Relaxed structures from a DFT study of a vacancy of Ga in free-standing monolayer GaSe

They can include metastable forms and reference structures, such as a clean host or a free molecule. Learned potentials proposed many of the starting structures, and made any amorphous part.

A slab (Ga71Se72, charge -1), relaxed in HSE06:
143
Lattice="22.6561 0 0 -11.328 19.6207 0 0 0 21" pbc="T T F"
Se -7.494 15.185 7.9
Se -5.568 18.518 7.897
Se 3.757 2.28 8.023
Se -3.734 15.237 8.032
Se 11.232 15.228 8.029
Se -9.373 18.491 7.967
Se 7.571 2.202 8.074
Se 11.366 2.183 8.126
Se 13.244 5.434 8.15
Se 5.661 5.477 8.116
Se 9.451 5.456 8.113
Se 3.766 8.722 8.135
Se 7.548 8.723 8.116
Se 11.329 8.708 8.113
Se 15.12 8.686 8.125
Se -5.644 11.943 8.077
Se -1.869 11.964 8.109
Se 1.894 11.987 8.139
Se 5.657 11.998 8.135
Se 9.416 11.981 8.117
Se 13.207 11.964 8.075
Se 0.033 15.258 8.111
Se -1.836 18.537 8.078
Se 15.163 2.168 8.213
Se 1.866 5.435 8.182
Se 17.032 5.405 8.212
Se -3.752 8.668 8.16
Se 0 8.685 8.18
Se 3.807 15.279 8.181
Se 7.555 15.288 8.186
Se 1.945 18.536 8.161
Se 18.955 2.136 8.309
Se -1.847 5.356 8.262
Se 5.766 18.543 8.265
Se 0.065 2.015 8.566
Se 9.616 18.556 8.569
Ga 3.887 0.028 9.006
Ga 13.248 16.241 9.012
Ga -5.661 16.35 9.094
Ga 5.658 3.274 9.225
Ga -7.542 13.073 9.177
Ga -3.768 13.07 9.219
Ga 11.322 13.083 9.228
Ga -1.875 16.349 9.22
Ga -3.764 19.616 9.176
Ga 11.359 0.001 9.273
Ga 9.456 3.27 9.252
Ga 13.247 3.258 9.313
Ga 3.764 6.542 9.296
Ga 7.554 6.544 9.267
Ga 11.341 6.533 9.276
Ga 15.13 6.52 9.313
Ga -5.649 9.784 9.272
Ga -1.883 9.798 9.302
Ga 1.885 9.807 9.302
Ga 5.66 9.813 9.277
Ga 9.438 9.807 9.267
Ga 13.225 9.797 9.253
Ga 0.002 13.079 9.272
Ga 3.778 13.084 9.302
Ga 7.544 13.09 9.297
Ga 1.901 16.353 9.304
Ga 17.048 3.238 9.407
Ga 1.969 3.306 9.447
Ga -3.738 6.501 9.363
Ga 0.008 6.517 9.386
Ga 5.687 16.355 9.388
Ga 3.829 19.608 9.364
Ga 9.449 16.263 9.454
Ga 18.916 0.016 9.58
Ga 20.772 3.232 9.577
Ga -10.97 19.414 9.585
Ga 3.699 0.074 11.433
Ga 13.113 16.38 11.437
Ga 7.466 0.001 11.637
Ga -7.596 13.155 11.638
Ga -5.723 16.384 11.554
Ga 11.291 0 11.728
Ga 5.619 3.255 11.685
Ga 9.43 3.264 11.707
Ga 7.545 6.536 11.722
Ga 11.33 6.539 11.732
Ga -5.683 9.842 11.726
Ga 5.656 9.815 11.732
Ga 9.44 9.819 11.722
Ga 13.216 9.822 11.707
Ga -3.805 13.108 11.673
Ga -0.025 13.095 11.728
Ga 11.319 13.128 11.689
Ga -1.926 16.363 11.674
Ga 13.222 3.262 11.768
Ga -0.003 6.546 11.848
Ga 15.114 6.539 11.768
Ga -3.763 6.556 11.82
Ga 3.756 6.556 11.754
Ga -1.904 9.833 11.757
Ga 1.878 9.823 11.758
Ga 3.76 13.083 11.758
Ga 7.528 13.09 11.755
Ga 1.86 16.353 11.759
Ga 5.657 16.35 11.85
Se -9.955 18.828 11.831
Ga 3.768 19.601 11.821
Ga 17.038 3.243 11.867
Ga 1.811 3.295 11.9
Ga 9.38 16.405 11.906
Ga -1.818 3.254 12.024
Ga 7.602 19.568 12.026
Se -7.643 15.391 12.71
Se -5.823 18.545 12.708
Se 3.78 2.102 12.833
Se 7.524 2.163 12.814
Se 13.218 12.022 12.816
Se -5.715 12.063 12.819
Se -3.859 15.308 12.775
Se 11.398 15.296 12.839
Se -1.977 18.539 12.819
Se 11.3 2.177 12.884
Se 5.66 5.432 12.859
Se 9.433 5.443 12.869
Se 13.206 5.456 12.904
Se 3.781 8.742 12.898
Se 7.553 8.72 12.874
Se 11.331 8.73 12.87
Se 15.093 8.745 12.884
Se -3.808 8.781 12.912
Se -0.013 8.772 12.927
Se -1.933 12.036 12.87
Se 1.857 12.008 12.897
Se 5.647 11.974 12.898
Se 9.453 12.002 12.86
Se 3.724 15.246 12.929
Se -0.062 15.276 12.872
Se 1.819 18.528 12.914
Se 0.042 2.222 13.046
Se 15.08 2.177 12.955
Se -1.906 5.536 13.033
Se 1.925 5.525 12.988
Se 16.983 5.472 12.954
Se 7.505 15.19 12.99
Se 5.58 18.503 13.034
Se 18.866 2.189 13.103
Se 9.422 18.473 13.053

A slab (Ga71Se72, charge -1), relaxed in HSE06:
143
Lattice="22.6561 0 0 -11.328 19.6207 0 0 0 21" pbc="T T F"
Se 9.399 18.508 7.931
Se 18.909 2.236 8.026
Se 7.49 15.186 7.961
Se 11.389 15.257 8.024
Se 5.568 18.515 7.96
Se 11.31 2.181 8.14
Se 15.099 2.188 8.106
Se 13.217 5.455 8.137
Se 17.005 5.459 8.148
Se 7.543 8.704 8.143
Se 11.332 8.719 8.137
Se 15.109 8.723 8.143
Se 5.634 11.944 8.106
Se 1.858 11.961 8.137
Se 9.443 11.982 8.106
Se 13.23 11.997 8.146
Se -0.039 15.248 8.135
Se 3.723 15.229 8.071
Se 1.833 18.528 8.104
Se 3.741 2.162 8.201
Se 7.521 2.173 8.202
Se -1.853 5.418 8.163
Se 1.857 5.395 8.193
Se 5.642 5.428 8.204
Se 9.429 5.445 8.158
Se -3.771 8.707 8.171
Se -0.008 8.687 8.193
Se 3.753 8.678 8.175
Se -5.673 12 8.168
Se -1.905 11.979 8.159
Se -7.563 15.306 8.157
Se -3.808 15.269 8.187
Se -5.726 18.532 8.186
Se -1.936 18.533 8.169
Se -0.014 1.853 8.81
Se -9.728 18.681 8.802
Ga 9.403 16.392 9.003
Ga 7.569 19.568 9.004
Ga 5.661 16.35 9.13
Ga 17.033 3.238 9.242
Ga 7.529 13.09 9.212
Ga 11.321 13.132 9.241
Ga 1.869 16.344 9.25
Ga 3.772 19.597 9.211
Ga 9.432 3.265 9.314
Ga 13.221 3.264 9.274
Ga -3.745 6.509 9.311
Ga 3.738 6.502 9.346
Ga 7.543 6.536 9.316
Ga 11.329 6.541 9.293
Ga 15.114 6.539 9.292
Ga -5.665 9.81 9.306
Ga -1.892 9.803 9.323
Ga 1.878 9.796 9.318
Ga 5.65 9.792 9.292
Ga 9.437 9.817 9.275
Ga 13.22 9.82 9.291
Ga -7.563 13.123 9.306
Ga -3.785 13.081 9.319
Ga -0.013 13.073 9.296
Ga 3.761 13.068 9.251
Ga -1.905 16.349 9.312
Ga -3.828 19.607 9.34
Ga -0.023 19.618 9.289
Ga 3.77 0.016 9.429
Ga 5.617 3.243 9.36
Ga 1.9 3.256 9.435
Ga 20.723 3.253 9.366
Ga -0.004 6.504 9.36
Ga 13.18 16.322 9.361
Ga -5.697 16.366 9.352
Ga 0.254 0.146 10.91
Ga 18.88 0.046 11.447
Ga 9.48 16.329 11.447
Ga 5.695 16.369 11.592
Ga 11.351 -0.001 11.743
Ga 17.037 3.239 11.705
Ga 13.234 3.262 11.728
Ga 11.337 6.545 11.75
Ga 15.116 6.536 11.746
Ga 5.675 9.831 11.747
Ga 9.442 9.83 11.729
Ga 13.219 9.823 11.745
Ga 3.786 13.093 11.707
Ga 7.564 13.128 11.67
Ga 11.323 13.135 11.704
Ga 1.904 16.353 11.705
Ga 3.823 19.607 11.669
Ga 5.654 3.264 11.823
Ga 9.454 3.27 11.768
Ga 20.75 3.285 11.797
Ga -3.745 6.519 11.774
Ga 0.005 6.523 11.824
Ga 3.765 6.546 11.808
Ga 7.559 6.553 11.77
Ga -5.664 9.81 11.761
Ga -1.887 9.812 11.777
Ga 1.893 9.82 11.772
Ga -7.555 13.118 11.769
Ga -3.774 13.081 11.773
Ga 0.005 13.084 11.753
Ga 13.22 16.328 11.792
Ga -5.676 16.363 11.816
Ga -1.877 16.351 11.767
Ga -3.776 19.608 11.802
Ga 3.868 0.041 11.865
Ga 1.97 3.329 11.87
Se 9.696 18.679 12.194
Se 0.045 2.061 12.677
Se -9.519 18.629 12.673
Se 15.128 2.159 12.844
Se 9.434 12.023 12.844
Se 3.824 15.289 12.816
Se 7.601 15.343 12.755
Se 5.759 18.532 12.756
Se 18.875 2.095 12.866
Se 7.58 2.182 12.935
Se 11.354 2.178 12.901
Se 13.227 5.443 12.892
Se 17.001 5.422 12.88
Se 5.681 5.472 12.938
Se 9.454 5.458 12.913
Se -3.779 8.715 12.915
Se 0.004 8.735 12.932
Se 7.564 8.744 12.903
Se 11.327 8.734 12.892
Se 15.101 8.719 12.905
Se 3.794 8.751 12.922
Se -5.671 11.992 12.912
Se -1.879 11.997 12.923
Se 1.907 12.013 12.898
Se 5.687 12.033 12.859
Se 13.196 12.013 12.878
Se -3.762 15.258 12.926
Se 0.028 15.267 12.895
Se 11.254 15.3 12.863
Se -1.853 18.531 12.917
Se 1.935 18.53 12.857
Se -1.884 5.451 12.992
Se 1.899 5.5 13.031
Se -7.548 15.264 12.986
Se -5.615 18.514 13.025
Se 3.824 2.206 13.069

A slab (Ga71Se72, charge -2, net moment 1 μB), relaxed in r2SCAN+rVV10:
143
Lattice="22.5035 0 0 -11.2517 19.4886 0 0 0 21" pbc="T T F"
Se 3.734 2.171 8.112
Se 7.497 2.164 8.139
Se 11.252 2.166 8.137
Se 15.007 2.164 8.14
Se 18.77 2.173 8.113
Se -1.867 5.419 8.12
Se 1.868 5.419 8.12
Se 5.617 5.411 8.148
Se 9.374 5.413 8.139
Se 13.13 5.413 8.139
Se 16.887 5.411 8.149
Se -3.747 8.656 8.142
Se 3.748 8.656 8.142
Se 7.499 8.659 8.135
Se 11.252 8.661 8.134
Se 15.005 8.659 8.136
Se -5.616 11.896 8.128
Se -1.871 11.904 8.133
Se 1.871 11.904 8.133
Se 5.616 11.895 8.127
Se 9.373 11.91 8.126
Se 13.131 11.91 8.127
Se -7.477 15.133 8.082
Se 7.478 15.132 8.082
Se -3.739 15.15 8.128
Se 0 15.152 8.13
Se 3.739 15.15 8.127
Se 11.253 15.162 8.076
Se -5.596 18.402 8.09
Se -1.866 18.405 8.129
Se 1.865 18.405 8.129
Se 5.595 18.403 8.09
Se 0 8.658 8.153
Se -9.432 18.439 8.179
Se 9.425 18.437 8.166
Se -0.001 1.974 8.437
Ga -9.368 16.318 9.199
Ga 5.645 16.251 9.249
Ga 9.369 16.32 9.195
Ga -7.566 19.44 9.213
Ga 7.567 19.44 9.211
Ga -1.823 3.222 9.287
Ga 1.823 3.221 9.284
Ga 5.58 3.219 9.285
Ga 9.367 3.24 9.291
Ga 13.138 3.24 9.292
Ga 16.923 3.219 9.286
Ga -3.719 6.478 9.296
Ga 0 6.469 9.296
Ga 3.72 6.478 9.295
Ga 7.489 6.492 9.293
Ga 11.252 6.497 9.292
Ga 15.015 6.492 9.295
Ga -5.619 9.742 9.292
Ga -1.875 9.741 9.297
Ga 1.875 9.741 9.296
Ga 5.62 9.742 9.291
Ga 9.374 9.758 9.285
Ga 13.13 9.757 9.286
Ga -7.493 13.015 9.27
Ga -3.75 12.991 9.284
Ga 0 12.99 9.29
Ga 3.751 12.991 9.283
Ga 7.493 13.015 9.269
Ga 11.252 13.045 9.26
Ga -1.876 16.24 9.283
Ga 1.876 16.24 9.283
Ga -5.644 16.251 9.251
Ga -3.767 19.47 9.278
Ga 0 19.483 9.291
Ga 3.767 19.47 9.278
Ga 0.006 0.064 11.239
Ga 3.758 0 11.643
Ga 18.749 0.001 11.641
Ga -9.373 16.25 11.627
Ga 9.376 16.251 11.623
Ga 5.596 3.229 11.717
Ga 9.369 3.242 11.721
Ga 13.135 3.242 11.722
Ga 16.908 3.229 11.718
Ga -1.887 3.273 11.71
Ga 1.889 3.274 11.708
Ga -3.729 6.491 11.73
Ga 0.001 6.478 11.736
Ga 3.731 6.491 11.729
Ga 7.492 6.495 11.723
Ga 11.252 6.498 11.723
Ga 15.012 6.495 11.724
Ga -1.876 9.746 11.727
Ga 1.877 9.747 11.727
Ga -5.625 9.751 11.722
Ga 5.626 9.751 11.721
Ga 9.376 9.759 11.715
Ga 13.129 9.759 11.716
Ga -7.5 13.018 11.703
Ga -3.753 12.996 11.715
Ga 0.001 12.994 11.721
Ga 3.755 12.997 11.714
Ga 7.502 13.018 11.702
Ga 11.252 13.035 11.691
Ga -1.877 16.243 11.714
Ga 1.879 16.243 11.714
Ga -5.644 16.253 11.689
Ga 5.645 16.253 11.687
Ga -3.765 19.477 11.711
Ga 0.001 19.485 11.721
Ga 3.766 19.477 11.711
Se -9.418 18.439 12.705
Se 9.424 18.44 12.699
Se 0.002 2.145 12.768
Se 11.251 15.185 12.838
Se 3.75 2.148 12.885
Se 18.754 2.147 12.885
Se 7.498 2.16 12.871
Se 11.252 2.165 12.879
Se 15.006 2.16 12.872
Se -1.876 5.434 12.924
Se 1.878 5.434 12.923
Se 5.622 5.411 12.875
Se 9.376 5.414 12.879
Se 13.128 5.414 12.879
Se 16.882 5.41 12.876
Se -3.755 8.669 12.884
Se 0.001 8.668 12.879
Se 3.756 8.669 12.883
Se 7.504 8.667 12.878
Se 11.252 8.669 12.874
Se 15 8.667 12.879
Se -5.629 11.917 12.873
Se -1.876 11.916 12.881
Se 1.878 11.917 12.881
Se 5.631 11.918 12.873
Se 9.38 11.926 12.858
Se 13.124 11.926 12.858
Se -7.506 15.171 12.861
Se -3.757 15.163 12.859
Se 0.001 15.16 12.876
Se 3.76 15.164 12.859
Se 7.509 15.172 12.858
Se -5.629 18.402 12.869
Se -1.875 18.405 12.876
Se 1.877 18.405 12.876
Se 5.633 18.403 12.867

A slab (Ga71Se72, charge -2, net moment 1 μB), relaxed in r2SCAN+rVV10:
143
Lattice="22.5035 0 0 -11.2517 19.4886 0 0 0 21" pbc="T T F"
Se 3.738 2.161 8.118
Se 7.494 2.162 8.121
Se 11.253 2.165 8.112
Se 15.012 2.161 8.125
Se 18.767 2.155 8.13
Se -1.871 5.414 8.11
Se 1.871 5.416 8.109
Se 5.619 5.41 8.121
Se 9.375 5.413 8.113
Se 13.13 5.412 8.114
Se 16.886 5.408 8.125
Se -3.75 8.661 8.114
Se 0 8.657 8.126
Se 3.75 8.663 8.113
Se 7.501 8.663 8.112
Se 11.252 8.665 8.114
Se 15.003 8.661 8.112
Se -5.625 11.909 8.113
Se -1.874 11.91 8.111
Se 1.875 11.911 8.112
Se 5.626 11.912 8.114
Se 9.377 11.919 8.123
Se 13.126 11.919 8.123
Se -7.495 15.158 8.101
Se -3.753 15.159 8.123
Se 0.002 15.157 8.111
Se 3.757 15.162 8.127
Se 7.501 15.163 8.116
Se 11.248 15.173 8.123
Se -5.622 18.401 8.101
Se -1.873 18.406 8.112
Se 1.878 18.406 8.115
Se 5.632 18.403 8.117
Se 0.002 2.128 8.263
Se -9.403 18.422 8.253
Se 9.414 18.427 8.272
Ga 3.766 -0.001 9.325
Ga 18.748 -0.002 9.347
Ga 5.594 3.231 9.28
Ga 9.369 3.241 9.27
Ga 13.136 3.241 9.272
Ga 16.91 3.229 9.287
Ga -1.877 3.257 9.339
Ga 1.88 3.259 9.335
Ga -3.73 6.488 9.279
Ga 0 6.476 9.289
Ga 3.732 6.489 9.276
Ga 7.491 6.493 9.27
Ga 11.252 6.496 9.268
Ga 15.013 6.493 9.272
Ga -5.622 9.746 9.27
Ga -1.875 9.742 9.273
Ga 1.876 9.743 9.272
Ga 5.623 9.747 9.269
Ga 9.374 9.755 9.271
Ga 13.13 9.755 9.271
Ga -7.497 13.014 9.275
Ga -3.752 12.993 9.271
Ga 0.001 12.993 9.269
Ga 3.753 12.994 9.273
Ga 7.499 13.013 9.279
Ga 11.251 13.029 9.283
Ga -9.367 16.23 9.327
Ga -1.876 16.242 9.271
Ga 1.878 16.242 9.274
Ga 9.372 16.235 9.345
Ga -5.643 16.251 9.282
Ga 5.645 16.251 9.294
Ga -3.766 19.475 9.274
Ga 0.002 19.485 9.269
Ga 3.769 19.476 9.281
Ga 0.017 0 9.716
Ga 5.579 3.222 11.712
Ga 9.366 3.24 11.7
Ga 13.137 3.24 11.702
Ga 16.923 3.222 11.719
Ga -3.725 6.489 11.712
Ga 0 6.473 11.727
Ga 3.725 6.488 11.71
Ga 7.489 6.492 11.7
Ga 11.252 6.496 11.699
Ga 15.015 6.492 11.702
Ga -5.622 9.748 11.7
Ga -1.875 9.744 11.704
Ga 1.875 9.744 11.703
Ga 5.621 9.747 11.699
Ga 9.374 9.758 11.701
Ga 13.129 9.757 11.701
Ga -7.496 13.021 11.709
Ga -3.752 12.993 11.702
Ga 0 12.993 11.701
Ga 3.751 12.993 11.704
Ga 7.494 13.018 11.712
Ga 11.251 13.045 11.715
Ga -1.877 16.241 11.702
Ga 1.876 16.241 11.704
Ga -5.647 16.253 11.722
Ga 5.646 16.252 11.732
Ga -3.773 19.471 11.707
Ga -0.001 19.484 11.699
Ga 3.769 19.47 11.714
Ga -1.809 3.219 11.766
Ga 1.807 3.217 11.763
Ga -9.369 16.31 11.753
Ga 9.37 16.317 11.773
Ga -7.56 19.447 11.752
Ga 7.563 19.445 11.775
Se -0.001 2.068 12.743
Se -9.479 18.464 12.705
Se 9.449 18.448 12.773
Se 3.744 2.159 12.888
Se 7.497 2.162 12.851
Se 11.251 2.165 12.855
Se 15.004 2.162 12.856
Se 18.759 2.164 12.897
Se -1.881 5.439 12.896
Se 1.881 5.437 12.894
Se 5.621 5.412 12.852
Se 9.375 5.413 12.853
Se 13.128 5.413 12.854
Se 16.882 5.414 12.855
Se -3.754 8.67 12.859
Se 0 8.671 12.856
Se 3.753 8.668 12.858
Se 7.5 8.662 12.854
Se 11.252 8.663 12.854
Se 15.002 8.663 12.855
Se -5.623 11.906 12.857
Se -1.874 11.912 12.859
Se 1.872 11.911 12.859
Se 5.62 11.902 12.859
Se 9.375 11.913 12.855
Se 13.129 11.915 12.852
Se -7.484 15.145 12.891
Se 7.483 15.138 12.898
Se -3.745 15.155 12.853
Se -0.002 15.155 12.859
Se 3.741 15.153 12.858
Se 11.256 15.165 12.892
Se -5.607 18.399 12.89
Se -1.871 18.406 12.857
Se 1.865 18.405 12.86
Se 5.598 18.399 12.899

A slab (Ga71Se72, charge -2, net moment 1 μB), relaxed in r2SCAN+rVV10:
143
Lattice="22.5035 0 0 -11.2517 19.4886 0 0 0 21" pbc="T T F"
Se 3.73 2.179 8.114
Se 7.496 2.166 8.136
Se 11.252 2.167 8.134
Se 15.007 2.166 8.135
Se 18.774 2.179 8.114
Se -1.861 5.408 8.131
Se 1.86 5.408 8.131
Se 5.615 5.412 8.15
Se 9.373 5.415 8.136
Se 13.13 5.415 8.136
Se 16.888 5.412 8.149
Se -3.744 8.649 8.145
Se 3.744 8.649 8.145
Se 7.497 8.659 8.132
Se 11.252 8.663 8.129
Se 15.006 8.659 8.132
Se -5.613 11.893 8.122
Se -1.87 11.9 8.131
Se 1.87 11.9 8.131
Se 5.613 11.892 8.122
Se 9.371 11.911 8.116
Se 13.132 11.911 8.117
Se -7.475 15.133 8.072
Se -3.737 15.149 8.12
Se 3.736 15.149 8.119
Se 7.474 15.132 8.071
Se 0 15.15 8.126
Se 11.252 15.163 8.06
Se -9.414 18.435 8.141
Se -5.592 18.405 8.083
Se -1.864 18.406 8.125
Se 1.864 18.406 8.124
Se 5.59 18.405 8.082
Se 9.41 18.433 8.134
Se 0 8.651 8.159
Se 0 1.939 8.518
Ga 11.251 13.048 9.246
Ga -9.369 16.322 9.182
Ga -5.642 16.252 9.241
Ga 5.641 16.251 9.24
Ga 9.369 16.323 9.179
Ga -7.566 19.441 9.202
Ga 7.565 19.44 9.201
Ga -1.832 3.222 9.313
Ga 1.832 3.221 9.313
Ga 5.583 3.22 9.286
Ga 9.366 3.242 9.289
Ga 13.137 3.242 9.288
Ga 16.921 3.22 9.285
Ga -3.718 6.473 9.301
Ga 0 6.467 9.311
Ga 3.718 6.472 9.301
Ga 7.489 6.494 9.293
Ga 11.252 6.499 9.289
Ga 15.015 6.494 9.293
Ga -5.618 9.741 9.289
Ga -1.874 9.739 9.299
Ga 1.874 9.739 9.299
Ga 5.618 9.741 9.289
Ga 9.374 9.76 9.279
Ga 13.13 9.76 9.279
Ga -7.492 13.016 9.26
Ga -3.75 12.991 9.279
Ga 0 12.989 9.287
Ga 3.749 12.991 9.278
Ga 7.491 13.015 9.26
Ga -1.876 16.24 9.279
Ga 1.876 16.24 9.278
Ga -3.765 19.471 9.274
Ga 0 19.484 9.287
Ga 3.764 19.471 9.274
Ga 0.003 0.097 11.202
Ga 3.755 0.002 11.633
Ga 18.75 0.001 11.631
Ga -9.376 16.263 11.61
Ga 9.377 16.263 11.608
Ga 5.597 3.229 11.719
Ga 9.37 3.243 11.719
Ga 13.134 3.243 11.718
Ga 16.906 3.23 11.718
Ga -1.889 3.279 11.734
Ga 1.889 3.28 11.735
Ga -3.73 6.492 11.736
Ga 3.73 6.492 11.736
Ga 7.493 6.499 11.723
Ga 11.252 6.502 11.72
Ga 15.011 6.499 11.723
Ga -1.877 9.749 11.729
Ga 1.877 9.749 11.729
Ga -5.627 9.755 11.719
Ga 5.627 9.755 11.719
Ga 9.375 9.764 11.709
Ga 13.128 9.765 11.71
Ga -7.502 13.023 11.693
Ga -3.754 12.999 11.71
Ga 0 12.995 11.719
Ga 3.754 12.999 11.71
Ga 7.502 13.023 11.692
Ga 11.251 13.041 11.678
Ga -1.878 16.244 11.71
Ga 1.878 16.244 11.709
Ga -5.644 16.254 11.679
Ga 5.643 16.254 11.677
Ga -3.764 19.478 11.707
Ga 0 19.485 11.718
Ga 3.765 19.478 11.706
Ga 0 6.481 11.751
Se -9.425 18.449 12.685
Se 9.427 18.45 12.681
Se 0 2.15 12.785
Se 9.381 11.932 12.848
Se 13.122 11.932 12.848
Se -7.511 15.178 12.846
Se 7.511 15.179 12.844
Se 11.251 15.192 12.82
Se 3.757 2.144 12.889
Se 18.746 2.143 12.887
Se 7.5 2.161 12.869
Se 11.252 2.166 12.876
Se 15.004 2.161 12.869
Se -1.88 5.442 12.94
Se 1.88 5.443 12.94
Se 5.624 5.412 12.876
Se 9.376 5.416 12.876
Se 13.127 5.416 12.876
Se 16.879 5.412 12.875
Se -3.758 8.673 12.884
Se 0 8.674 12.885
Se 3.758 8.673 12.884
Se 7.506 8.671 12.875
Se 11.252 8.673 12.868
Se 14.998 8.671 12.876
Se -5.632 11.922 12.867
Se -1.878 11.92 12.879
Se 1.878 11.92 12.879
Se 5.632 11.922 12.867
Se -3.76 15.166 12.853
Se 0 15.161 12.871
Se 3.76 15.166 12.853
Se -5.631 18.404 12.858
Se -1.875 18.405 12.872
Se 1.876 18.405 12.872
Se 5.632 18.403 12.857

A slab (Ga71Se72, charge +1, net moment 2 μB), relaxed in HSE06:
143
Lattice="22.6561 0 0 -11.328 19.6207 0 0 0 21" pbc="T T F"
Se -9.361 18.477 7.906
Se -7.489 15.18 8.021
Se -5.569 18.512 8.027
Se 3.784 2.26 8.101
Se -3.732 15.233 8.121
Se 11.258 15.207 8.096
Se 7.581 2.195 8.154
Se 11.359 2.178 8.209
Se 13.237 5.436 8.226
Se 1.88 5.451 8.215
Se 5.672 5.471 8.189
Se 9.455 5.451 8.201
Se -3.759 8.68 8.233
Se 0.001 8.7 8.235
Se 3.774 8.721 8.213
Se 7.554 8.717 8.203
Se 11.332 8.704 8.199
Se 15.119 8.691 8.209
Se -5.644 11.948 8.171
Se -1.873 11.969 8.196
Se 1.894 11.986 8.215
Se 5.661 11.989 8.214
Se 9.423 11.969 8.189
Se 13.215 11.954 8.155
Se 0.025 15.255 8.196
Se 3.794 15.267 8.233
Se 7.546 15.263 8.213
Se -1.844 18.531 8.171
Se 1.931 18.532 8.234
Se 15.14 2.17 8.258
Se 18.917 2.157 8.286
Se -1.858 5.383 8.28
Se 17.016 5.421 8.259
Se 5.734 18.534 8.279
Se 0.047 2.061 8.458
Se 9.559 18.542 8.451
Ga 13.252 16.28 9.031
Ga -7.485 19.617 9.031
Ga -5.638 16.33 9.206
Ga 7.584 0.005 9.281
Ga 5.695 3.281 9.303
Ga 9.463 3.271 9.344
Ga 13.224 9.786 9.344
Ga 11.33 13.044 9.302
Ga 15.113 13.047 9.281
Ga -3.767 13.069 9.319
Ga -1.875 16.344 9.319
Ga 11.353 -0.001 9.361
Ga 1.949 3.305 9.395
Ga 13.235 3.263 9.387
Ga 17.013 3.255 9.431
Ga -3.756 6.511 9.408
Ga 0.008 6.533 9.405
Ga 3.781 6.544 9.359
Ga 7.565 6.541 9.354
Ga 11.342 6.531 9.365
Ga 15.117 6.525 9.387
Ga -1.885 9.803 9.376
Ga 1.89 9.809 9.374
Ga 5.668 9.806 9.363
Ga 9.444 9.794 9.354
Ga 17.002 9.785 9.362
Ga 0.003 13.077 9.358
Ga 3.777 13.078 9.374
Ga 7.551 13.072 9.36
Ga 1.896 16.347 9.376
Ga 5.674 16.343 9.405
Ga 9.439 16.274 9.396
Ga -11.03 19.438 9.387
Ga 3.81 19.614 9.409
Ga 18.901 0.02 9.492
Ga 20.76 3.237 9.491
Ga 3.701 0.107 11.484
Ga 13.083 16.348 11.48
Ga 7.489 0.011 11.739
Ga 15.06 13.127 11.739
Ga -5.714 16.375 11.658
Se -10.188 18.95 11.695
Ga 11.3 0 11.818
Ga 1.891 3.319 11.845
Ga 5.671 3.269 11.762
Ga 9.442 3.266 11.801
Ga 13.216 3.265 11.844
Ga 3.78 6.548 11.818
Ga 7.559 6.535 11.812
Ga 11.333 6.536 11.823
Ga 15.105 6.54 11.844
Ga -1.902 9.828 11.832
Ga 1.884 9.818 11.831
Ga 5.667 9.808 11.819
Ga 9.446 9.803 11.811
Ga 13.217 9.807 11.801
Ga 16.974 9.832 11.819
Ga -3.802 13.105 11.775
Ga -0.019 13.09 11.816
Ga 3.766 13.079 11.831
Ga 7.548 13.073 11.819
Ga 11.329 13.07 11.762
Ga 1.866 16.35 11.832
Ga 9.404 16.325 11.846
Ga -1.924 16.357 11.775
Ga 18.889 0.003 11.937
Ga 17.001 3.262 11.892
Ga 20.761 3.265 11.938
Ga -3.778 6.545 11.867
Ga 0 6.552 11.863
Ga 5.655 16.341 11.863
Ga 3.774 19.616 11.867
Se -7.677 15.409 12.777
Se -5.859 18.561 12.773
Se 3.765 2.11 12.877
Se 7.529 2.164 12.924
Se 13.216 12.014 12.924
Se -5.712 12.055 12.925
Se -3.861 15.308 12.89
Se 11.382 15.298 12.878
Se -1.969 18.536 12.924
Se 0.043 2.186 12.986
Se 11.31 2.174 12.977
Se 15.095 2.174 13.018
Se 5.659 5.426 12.95
Se 9.437 5.439 12.966
Se 13.213 5.449 12.992
Se -1.878 5.47 13.045
Se 1.902 5.475 13.019
Se 16.99 5.457 13.018
Se -3.792 8.748 12.988
Se -0.009 8.741 12.992
Se 3.778 8.722 12.977
Se 7.556 8.716 12.969
Se 11.334 8.724 12.968
Se 15.097 8.735 12.978
Se -1.925 12.022 12.961
Se 1.87 12 12.98
Se 5.664 11.987 12.977
Se 9.457 12.002 12.951
Se 7.541 15.237 13.019
Se -0.047 15.274 12.961
Se 3.755 15.256 12.995
Se 1.857 18.528 12.988
Se 5.658 18.509 13.044
Se 9.479 18.496 12.976
Se 18.877 2.179 13.094
